Relaxed structures: Hf2Fe7

In Hf2Fe7, every Hf atom was replaced by Sc, Ti or Nb. Each began in the structure of Hf2Fe7, and the atoms and the lattice relaxed within its symmetry.

Nb2Fe7 (C2/m), held on the lattice of Hf2Fe7, spin-polarized, relaxed in PBEsol (Quantum ESPRESSO):
{"group": "C2/m", "cell": {"a": 4.73, "b": 8.204, "c": 6.177, "beta": 104.88}, "sites": [["Fe", "2a", 0, 0, 0], ["Fe", "4e", 0.25, 0.25, 0], ["Fe", "8j", 0.135, 0.163, 0.349], ["Nb", "4i", 0.096, 0.5, 0.2581]]}
